Relaxed crystal structures

Mg4ZnO4(OH)2 (P-3m1), relaxed in r2SCAN+rVV10:
{"group": "P-3m1", "cell": {"a": 3.012, "c": 14.554}, "sites": [["Mg", "2d", "1/3", "2/3", 0.1664], ["Mg", "2d", "1/3", "2/3", 0.6674], ["Zn", "1a", 0, 0, 0], ["O", "2c", 0, 0, 0.2494], ["O", "2d", "1/3", "2/3", 0.4055], ["O", "2d", "1/3", "2/3", 0.9146], ["H", "2d", "1/3", "2/3", 0.4713]]}

V(OH)2 (C2/m), relaxed in r2SCAN+rVV10:
{"group": "C2/m", "cell": {"a": 5.418, "b": 3.287, "c": 4.508, "beta": 91.46}, "sites": [["V", "2a", 0, 0, 0], ["O", "4i", 0.3365, 0, 0.7642], ["H", "4i", 0.3305, 0, 0.5502]]}

FeSc2O4(OH) (P3m1), relaxed in r2SCAN+rVV10:
{"group": "P3m1", "cell": {"a": 3.258, "c": 10.555}, "sites": [["Fe", "1a", 0, 0, 0], ["O", "1b", "1/3", "2/3", 0.0166], ["O", "1a", 0, 0, 0.1987], ["O", "1a", 0, 0, 0.8192], ["Sc", "1b", "1/3", "2/3", 0.2819], ["Sc", "1b", "1/3", "2/3", 0.7142], ["O", "1c", "2/3", "1/3", 0.3866], ["O", "1c", "2/3", "1/3", 0.6273], ["H", "1c", "2/3", "1/3", 0.4842]]}

MgFeO2(OH) (P3m1), relaxed in r2SCAN+rVV10:
{"group": "P3m1", "cell": {"a": 3.124, "c": 7.443}, "sites": [["Fe", "1a", 0, 0, 0.08], ["O", "1b", "1/3", "2/3", -0.0043], ["O", "1a", 0, 0, 0.3194], ["Mg", "1c", "2/3", "1/3", 0.4738], ["O", "1b", "1/3", "2/3", 0.603], ["H", "1b", "1/3", "2/3", 0.7326]]}

FeRh2O4(OH) (Imm2), relaxed in r2SCAN+rVV10:
{"group": "Imm2", "cell": {"a": 3.168, "b": 20.678, "c": 5.489}, "sites": [["Fe", "2a", 0, 0, 0.0002], ["Fe", "2b", 0, 0.5, 0], ["Rh", "4d", 0, 0.146, 0.3231], ["Rh", "4d", 0, 0.3541, 0.3268], ["O", "2a", 0, 0, 0.3266], ["O", "2b", 0, 0.5, 0.3275], ["O", "4d", 0, 0.0994, 0.9917], ["O", "4d", 0, 0.1914, 0.6587], ["O", "4d", 0, 0.3087, 0.658], ["O", "4d", 0, 0.4009, 0.9917], ["H", "4d", 0, 0.244, 0.6586]]}

FeIn3O5(OH)2 (R3m), relaxed in r2SCAN+rVV10:
{"group": "R3m", "cell": {"a": 3.314, "c": 45.814}, "sites": [["Fe", "3a", 0, 0, 0], ["In", "3a", 0, 0, 0.4], ["In", "3a", 0, 0, 0.1665], ["In", "3a", 0, 0, 0.2665], ["O", "3a", 0, 0, 0.3356], ["O", "3a", 0, 0, 0.0452], ["O", "3a", 0, 0, 0.9577], ["O", "3a", 0, 0, 0.7575], ["O", "3a", 0, 0, 0.8114], ["O", "3a", 0, 0, 0.524], ["O", "3a", 0, 0, 0.578], ["H", "3a", 0, 0, 0.7807], ["H", "3a", 0, 0, 0.5473]]}

FeIn2O5H (C2/c), relaxed in r2SCAN+rVV10:
{"group": "C2/c", "cell": {"a": 10.427, "b": 5.293, "c": 7.346, "beta": 106.29}, "sites": [["Fe", "4a", 0, 0, 0], ["In", "8f", 0.1302, 0.504, 0.2073], ["O", "4e", 0, 0.8279, 0.25], ["O", "8f", 0.0773, 0.6804, 0.9373], ["O", "8f", 0.1952, 0.1624, 0.1119], ["H", "4c", 0.25, 0.25, 0]]}

FeIn2O5H (R3m), relaxed in r2SCAN+rVV10:
{"group": "R3m", "cell": {"a": 3.311, "c": 32.051}, "sites": [["Fe", "3a", 0, 0, 0], ["In", "3a", 0, 0, 0.762], ["In", "3a", 0, 0, 0.2373], ["O", "3a", 0, 0, 0.6691], ["O", "3a", 0, 0, 0.064], ["O", "3a", 0, 0, 0.9388], ["O", "3a", 0, 0, 0.4627], ["O", "3a", 0, 0, 0.5389], ["H", "3a", 0, 0, 0.4969]]}
